Relaxed surfaces of Ba4Eu4Zn3PtO15 (P63mc)

Miller indices refer to the conventional cell with roughly a = 11.7 Å, c = 6.8 Å. A slab's termination, or an adsorbate's site, needn't be the most stable one. Unless it was free, the lattice is the bulk crystal's, which may come from another functional.

A (0001) slab (16 Ba, 16 Eu, 60 O, 4 Pt and 12 Zn atoms, net moment 96 μB), relaxed in r2SCAN with the first 54 atoms held:
108
Lattice="11.6426 0 0 5.8187 10.0843 0 0 0 30.4567" pbc="T T F"
O 4.367 2.522 12.293
O 7.244 2.52 12.297
O 5.803 5.015 12.297
Eu 5.804 0.412 12.441
Eu 3.257 4.821 12.441
Eu 8.347 4.821 12.44
O 1.451 0.838 12.803
O 10.171 0.836 12.863
O 5.807 8.392 12.863
O 10.176 5.877 13.415
O 13.07 5.877 13.42
O 11.622 8.384 13.42
Zn 2.986 1.725 13.533
Zn 8.62 1.725 13.547
Ba 11.62 3.445 13.45
Zn 5.802 6.604 13.547
Ba 8.791 8.343 13.45
Ba 14.449 8.345 13.457
O 4.254 0.564 14.403
O 7.345 0.566 14.413
O 2.614 3.402 14.403
O 8.978 3.411 14.409
O 4.161 6.08 14.413
O 7.441 6.072 14.409
Pt 11.62 6.711 14.504
Ba 5.803 3.351 14.636
Eu 17.442 10.073 14.644
O 11.618 5.049 15.666
O 10.18 7.54 15.666
O 13.059 7.542 15.67
Eu 9.072 5.239 15.813
Eu 14.162 5.24 15.812
Eu 11.616 9.648 15.812
O 11.619 1.678 16.196
O 7.26 9.225 16.196
O 15.985 9.232 16.254
Ba 2.966 1.713 16.819
O 5.795 1.676 16.788
Ba 8.622 1.713 16.827
O 4.348 4.182 16.788
O 7.242 4.182 16.795
Ba 5.793 6.612 16.827
Zn 11.616 3.456 16.909
Zn 8.799 8.334 16.909
Zn 14.432 8.335 16.925
O 9.977 3.974 17.78
O 13.255 3.98 17.775
O 14.794 6.648 17.786
O 8.429 6.656 17.78
O 10.072 9.492 17.775
O 13.152 9.491 17.786
Pt 5.792 3.345 17.876
Ba 11.615 6.708 18.008
Eu 17.435 10.069 18.015
Eu 17.457 10.082 8.081
O 11.641 1.7 9.368
O 7.29 9.234 9.368
O 16.001 9.241 9.412
O 5.799 1.688 10.133
Ba 3.112 1.797 10.129
Ba 8.492 1.803 10.129
O 4.36 4.18 10.133
O 7.242 4.182 10.129
Ba 5.806 6.454 10.129
Zn 11.623 3.295 10.365
Zn 8.663 8.42 10.365
Zn 14.599 8.431 10.374
Pt 5.803 3.351 11.109
O 10.04 3.806 11.193
O 13.189 3.86 11.183
O 8.314 6.794 11.193
O 14.907 6.797 11.194
O 9.935 9.494 11.183
O 13.337 9.515 11.194
Ba 11.649 6.728 11.339
Eu 17.442 10.073 11.368
Eu 5.792 0.431 19.114
O 4.391 2.536 19.083
O 7.19 2.538 19.086
Eu 3.268 4.801 19.114
Eu 8.315 4.802 19.112
O 5.791 4.959 19.086
O 1.603 0.926 19.266
O 9.983 0.938 19.268
O 5.802 8.178 19.268
Ba 11.609 3.215 20.12
Ba 8.586 8.448 20.12
Ba 14.637 8.453 20.126
O 10.16 5.868 20.179
O 13.063 5.868 20.18
O 11.611 8.382 20.18
Zn 2.951 1.704 20.361
Zn 8.633 1.707 20.36
Zn 5.793 6.624 20.36
O 4.309 0.595 21.165
O 7.276 0.595 21.166
Ba 5.794 3.346 21.235
O 2.669 3.435 21.165
O 8.909 3.437 21.17
O 4.152 6.005 21.166
O 7.429 5.999 21.17
Pt 11.611 6.706 21.294
Eu 9.271 5.354 22.244
Eu 13.952 5.354 22.242
Eu 11.61 9.409 22.242
O 11.612 4.978 22.373
O 10.115 7.57 22.373
O 13.108 7.57 22.372

A (10-11) slab (16 Ba, 16 Eu, 60 O, 4 Pt and 12 Zn atoms, net moment 96 μB), relaxed in r2SCAN with the first 39 atoms held:
108
Lattice="11.6453 0 0 5.8226 12.1427 0 0 0 27.069" pbc="T T F"
Eu 5.823 4.76 12.02
O 9.006 8.347 11.998
O 14.284 8.347 11.998
O 10.185 5.339 12.142
O 13.105 5.339 12.142
O 11.645 10.413 12.129
Eu 9.1 10.655 12.138
Eu 14.19 10.655 12.138
Ba 11.645 0.217 12.211
Zn 8.64 6.466 12.213
Zn 14.651 6.466 12.213
Ba 5.823 8.423 12.215
O 2.64 0.779 12.985
O 9.005 0.779 12.985
Ba 5.823 0.955 13.147
O 11.645 3.199 13.499
O 7.27 10.32 13.536
O 16.021 10.32 13.536
O 4.286 5.986 13.57
O 7.359 5.986 13.57
O 5.823 3.545 14.004
Ba 2.995 3.536 14.052
Ba 8.651 3.536 14.052
Eu 11.645 5.633 14.087
Zn 11.645 9.791 14.054
O 11.645 7.927 14.491
O 10.004 10.71 14.475
O 13.287 10.71 14.475
O 11.645 0.116 14.945
O 5.823 8.24 14.933
Ba 8.651 8.291 14.937
Ba 14.639 8.291 14.937
Pt 5.823 10.232 14.903
Zn 11.645 2.131 15.091
Eu 2.546 0.041 15.173
Eu 9.099 0.041 15.173
Eu 5.823 5.937 15.29
O 4.375 1.464 15.401
O 7.27 1.464 15.401
O 4.295 6.656 8.064
O 7.351 6.656 8.064
O 5.823 11.962 8.135
O 5.823 0.175 8.447
Eu 11.645 1.939 8.601
Ba 8.888 11.79 8.594
Ba 14.403 11.79 8.594
Zn 11.645 6.077 8.72
O 11.645 4.171 8.779
O 5.823 4.372 9.087
Ba 3.021 4.657 9.238
Ba 8.624 4.657 9.238
Pt 5.823 6.451 9.173
O 10.021 6.803 9.237
O 13.27 6.803 9.237
Zn 5.823 10.491 9.395
O 5.823 8.459 9.463
Eu 8.377 8.282 9.654
Eu 14.913 8.282 9.654
O 10.135 9.919 9.712
O 13.155 9.919 9.712
Eu 5.823 2.195 9.852
O 1.577 2.058 10.117
O 10.068 2.058 10.117
Pt 11.645 11.195 10.156
O 7.483 10.562 10.419
O 15.808 10.562 10.419
O 4.365 0.37 10.721
O 7.281 0.37 10.721
O 4.407 6.335 10.721
O 7.238 6.335 10.721
Ba 11.645 7.95 11.162
O 4.28 3.139 11.348
O 7.365 3.139 11.348
Eu 11.645 3.846 11.306
Zn 2.982 1.714 11.363
Zn 8.664 1.714 11.363
Pt 5.823 2.784 15.852
O 10.208 5.769 15.959
O 13.082 5.769 15.959
O 1.596 2.222 16.175
O 10.05 2.222 16.175
O 4.408 4.131 16.305
O 7.237 4.131 16.305
O 7.235 10.228 16.291
O 16.055 10.228 16.291
Eu 11.645 7.669 16.779
Ba 11.645 11.464 16.842
Zn 2.958 5.469 17.139
Zn 8.687 5.469 17.139
O 4.413 6.719 17.176
O 7.232 6.719 17.176
O 10.117 9.129 17.176
O 13.173 9.129 17.176
Eu 3.387 2.218 17.579
Eu 8.258 2.218 17.579
Ba 11.645 4.021 17.576
Eu 5.823 8.541 17.65
O 8.974 12.119 17.579
O 14.317 12.119 17.579
O 5.823 2.216 17.837
Zn 8.715 10.17 17.884
Zn 14.576 10.17 17.884
Ba 5.823 11.815 18.075
O 2.573 4.101 18.45
O 9.072 4.101 18.45
Ba 5.823 4.874 18.54
O 7.194 9.785 18.89
O 16.096 9.785 18.89

A (20-21) slab (24 Ba, 24 Eu, 90 O, 6 Pt and 18 Zn atoms, net moment 144 μB), relaxed in r2SCAN with the first 74 atoms held:
162
Lattice="11.6453 0 0 5.8226 16.858 0 0 0 29.3709" pbc="T T F"
O 4.363 1.13 12.273
O 7.283 1.13 12.273
O 7.371 15.676 12.312
O 15.92 15.676 12.312
Eu 11.645 0.543 12.35
Zn 5.823 5.965 12.597
O 11.645 8.588 12.619
O 4.375 10.01 12.6
O 7.27 10.01 12.6
Pt 5.823 11.381 12.58
O 7.261 12.81 12.611
O 16.03 12.81 12.611
O 4.181 6.971 12.689
O 7.464 6.971 12.689
Zn 8.639 14.284 12.718
Zn 14.651 14.284 12.718
Eu 9.099 8.593 12.858
Eu 14.191 8.593 12.858
O 10.006 10.922 13.022
O 13.284 10.922 13.022
Pt 11.645 6.662 13.252
O 1.537 2.214 13.405
O 10.109 2.214 13.405
O 5.823 4.352 13.629
Ba 2.829 4.842 13.929
Ba 8.817 4.842 13.929
O 11.645 4.793 13.942
Eu 5.823 2.054 14.009
Ba 11.645 13.18 14.039
O 11.645 16.421 14.264
Eu 8.368 11.547 14.537
Eu 14.923 11.547 14.537
O 11.645 0.056 14.625
O 10.205 7.097 14.613
O 13.086 7.097 14.613
Ba 5.823 8.583 14.565
O 5.823 11.316 14.609
O 9.005 13.967 14.582
O 14.286 13.967 14.582
Ba 2.828 0.064 14.673
Ba 8.817 0.064 14.673
Ba 5.823 14.187 14.677
Eu 11.645 2.74 15.044
O 8.461 9.324 15.171
O 14.829 9.324 15.171
Ba 11.645 9.467 15.35
O 4.357 2.791 15.613
O 7.288 2.791 15.613
Eu 5.823 4.757 16.025
Zn 2.817 7.621 15.998
Zn 8.828 7.621 15.998
O 10.198 11.696 15.966
O 13.093 11.696 15.966
Zn 11.645 15.941 16.12
O 1.548 4.223 16.345
O 10.097 4.223 16.345
O 4.363 6.535 16.306
O 7.283 6.535 16.306
Eu 11.645 5.948 16.383
O 1.438 1.357 16.644
O 10.207 1.357 16.644
Zn 5.823 11.369 16.63
O 7.27 15.415 16.634
O 16.021 15.415 16.634
Pt 5.823 16.785 16.613
O 7.464 12.376 16.722
O 15.827 12.376 16.722
O 11.645 13.993 16.652
Zn 2.817 2.83 16.751
Zn 8.828 2.83 16.751
Eu 9.099 13.998 16.891
Eu 14.191 13.998 16.891
O 10.006 16.327 17.055
O 13.284 16.327 17.055
O 1.555 0.901 8.026
O 10.09 0.901 8.026
Zn 11.645 5.108 8.47
Zn 5.823 0.769 8.791
Eu 2.374 2.951 8.831
Eu 9.271 2.951 8.831
O 11.645 3.105 8.763
O 9.876 5.416 8.798
O 13.415 5.416 8.798
O 4.255 1.762 8.963
O 7.39 1.762 8.963
Pt 11.645 1.095 9.182
O 11.645 15.861 9.506
O 5.823 16.002 9.774
Ba 8.696 16.405 9.787
Ba 14.595 16.405 9.787
Ba 11.645 7.969 10.098
Eu 11.645 13.599 10.057
O 11.645 11.316 10.284
O 5.823 5.941 10.484
Eu 3.227 6.173 10.53
Eu 8.418 6.173 10.53
O 8.888 8.554 10.52
O 14.402 8.554 10.52
O 5.823 11.571 10.538
O 1.451 1.56 10.616
O 10.194 1.56 10.616
Ba 5.823 3.271 10.657
Ba 8.652 11.258 10.736
Ba 14.639 11.258 10.736
Ba 5.823 8.641 10.827
O 3.145 3.906 11.018
O 8.5 3.906 11.018
Eu 5.823 14.231 11.197
Ba 11.645 3.952 11.486
O 10.079 14.224 11.451
O 13.211 14.224 11.451
O 10.232 6.283 11.875
O 13.058 6.283 11.875
Zn 2.829 2.218 11.954
Zn 8.816 2.218 11.954
Eu 11.645 16.272 12.01
Zn 11.645 10.623 12.083
Pt 11.645 12.078 17.27
O 10.125 7.532 17.417
O 13.166 7.532 17.417
O 5.823 9.69 17.599
O 11.645 10.207 17.898
Ba 5.823 1.949 17.968
Ba 8.783 10.306 17.953
Ba 14.507 10.306 17.953
Eu 5.823 7.365 18.098
O 5.823 4.859 18.192
Eu 2.458 0.006 18.42
Eu 9.187 0.006 18.42
O 3.238 2.173 18.542
O 8.407 2.173 18.542
O 10.249 12.553 18.591
O 13.042 12.553 18.591
O 11.645 5.397 18.676
Ba 5.823 13.86 18.732
O 5.823 16.797 18.669
Ba 11.645 2.69 18.822
Ba 2.876 5.349 18.809
Ba 8.77 5.349 18.809
Eu 11.645 8.188 19.068
O 8.515 14.729 19.18
O 14.776 14.729 19.18
O 4.318 8.177 19.666
O 7.328 8.177 19.666
Ba 11.645 14.584 19.716
O 4.319 11.743 19.792
O 7.327 11.743 19.792
Eu 5.823 10.169 19.927
Zn 8.737 12.964 20.093
Zn 14.554 12.964 20.093
O 10.165 9.659 20.263
O 13.126 9.659 20.263
O 10.206 6.822 20.478
O 13.085 6.822 20.478
Zn 8.962 8.256 20.538
Zn 14.329 8.256 20.538
Eu 11.645 11.329 20.514
O 10.264 4.086 20.594
O 13.027 4.086 20.594
Pt 11.645 5.373 20.595
O 10.255 12.915 21.193
O 13.036 12.915 21.193

A (10-10) slab (16 Ba, 16 Eu, 60 O, 4 Pt and 12 Zn atoms, net moment 96 μB), relaxed in r2SCAN with the first 68 atoms held:
108
Lattice="6.7436 0 0 0 11.6453 0 0 0 36.809" pbc="T T F"
O 3.094 4.184 12.313
O 3.094 7.462 12.313
O 2.111 1.447 12.521
O 2.111 10.198 12.521
Eu 4.5 2.545 13.153
Eu 4.5 9.1 13.153
O 4.358 0 13.349
O 0.982 5.823 13.386
Eu 1.129 3.277 13.575
Eu 1.129 8.368 13.575
O 5.475 4.375 14.21
O 5.475 7.27 14.21
O 6.471 1.641 14.41
O 6.471 10.004 14.41
Ba 2.141 0 14.949
Zn 5.61 0 14.938
O 3.097 2.639 14.991
Ba 3.32 5.823 15.049
Pt 6.56 5.823 15.045
O 3.097 9.006 14.991
O 0.979 4.382 15.876
O 0.979 7.263 15.876
O 4.934 0 16.729
Zn 2.228 3.005 16.672
Ba 5.507 2.994 16.676
O 5.475 5.823 16.716
Zn 2.228 8.64 16.672
Ba 5.507 8.651 16.676
O 1.541 1.46 17.569
O 1.541 10.185 17.569
O 3.087 4.286 17.828
O 3.087 7.359 17.828
Eu 1.117 5.823 17.982
Eu 3.32 0 18.408
Eu 6.692 0 18.408
Eu 4.488 5.823 18.827
O 6.455 4.274 18.983
O 6.455 7.371 18.983
O 4.87 1.465 19.252
O 4.87 10.18 19.252
O 1.475 0 20.102
Ba 2.123 2.995 20.13
Zn 5.582 3.006 20.141
O 2.087 5.823 20.096
Zn 5.582 8.639 20.141
Ba 2.123 8.651 20.13
O 4.337 4.385 20.937
O 4.337 7.261 20.937
O 6.443 2.64 21.824
Pt 3.173 5.823 21.767
Ba 6.676 5.823 21.769
O 6.443 9.005 21.824
Zn 2.201 0 21.876
Ba 5.488 0 21.86
O 3.07 1.639 22.395
O 3.07 10.006 22.395
O 2.087 4.375 22.603
O 2.087 7.27 22.603
Eu 4.477 3.277 23.235
Eu 4.477 8.368 23.235
O 4.335 5.823 23.431
O 0.958 0 23.468
Eu 1.105 2.546 23.657
Eu 1.105 9.099 23.657
O 5.451 1.447 24.292
O 5.451 10.198 24.292
O 6.448 4.181 24.492
O 6.448 7.464 24.492
Eu 0.955 0 8.212
Eu 3.488 5.823 8.514
O 0.044 1.75 8.886
O 0.044 9.895 8.886
O 4.466 4.151 9.302
O 4.466 7.494 9.302
O 2.199 0 9.95
O 1.828 5.823 9.884
Zn 5.583 2.754 9.972
Zn 5.583 8.892 9.972
Ba 2.185 2.88 10.2
Ba 2.185 8.766 10.2
O 4.401 1.497 11.023
O 4.401 10.148 11.023
Ba 5.584 5.823 11.631
Pt 3.232 0 11.67
Ba 6.644 0 11.688
O 6.503 3.222 11.693
O 6.503 8.423 11.693
Zn 2.277 5.823 11.76
Zn 5.634 5.823 25.048
Ba 3.244 0 25.124
Pt 6.574 0 25.142
O 3.106 3.22 25.118
O 3.106 8.426 25.118
Ba 2.197 5.823 25.184
O 1.001 1.497 25.789
O 1.001 10.148 25.789
Ba 5.53 2.88 26.609
Ba 5.53 8.766 26.609
Zn 2.184 2.753 26.838
Zn 2.184 8.893 26.838
O 5.542 0 26.863
O 5.175 5.823 26.92
O 1.068 4.151 27.508
O 1.068 7.494 27.508
O 3.389 1.751 27.925
O 3.389 9.895 27.925
Eu 0.089 5.823 28.295
Eu 4.298 0 28.601
